Relaxed surfaces of V12Al3C8 (P63/mcm)

Miller indices refer to the conventional cell with roughly a = 5.0 Å, c = 22.6 Å. A slab's termination, or an adsorbate's site, needn't be the most stable one. Unless it was free, the lattice is the bulk crystal's, which may come from another functional.

A (0001) slab (6 Al, 16 C and 24 V atoms), relaxed in r2SCAN with the first 26 atoms held:
46
Lattice="5.0346 0 0 -2.5173 4.3601 0 0 0 35.0348" pbc="T T F"
V 1.788 0 11.697
V -0.894 1.548 11.697
V 1.623 2.812 11.697
C 2.517 1.453 12.929
C 0 2.907 12.929
V 3.247 0 14.162
V 0.894 1.548 14.162
V -1.623 2.812 14.162
C 1.677 0 15.337
C -0.839 1.453 15.337
C 1.679 2.907 15.337
V 0 0 16.38
V 2.517 1.453 16.456
V 0 2.907 16.456
Al 3.379 0 18.579
Al 0.828 1.434 18.579
Al -1.689 2.926 18.579
V 2.517 1.453 20.701
V 0 2.907 20.701
V 0 0 20.777
C 1.677 0 21.821
C -0.839 1.453 21.821
C 1.679 2.907 21.821
V 3.247 0 22.995
V 0.894 1.548 22.995
V -1.623 2.812 22.995
Al 1.642 0 7.289
Al -0.821 1.422 7.289
Al 1.696 2.938 7.289
V 2.517 1.453 9.393
V 0 2.907 9.393
V 0 0 9.486
C 3.354 0 10.52
C 0.84 1.455 10.52
C -1.677 2.905 10.52
C 2.517 1.453 24.228
C 0 2.907 24.228
V 1.781 0 25.462
V -0.891 1.543 25.462
V 1.627 2.818 25.462
C 3.359 0 26.665
C 0.838 1.451 26.665
C -1.68 2.909 26.665
V 0 0 27.633
V 2.517 1.453 27.717
V 0 2.907 27.717
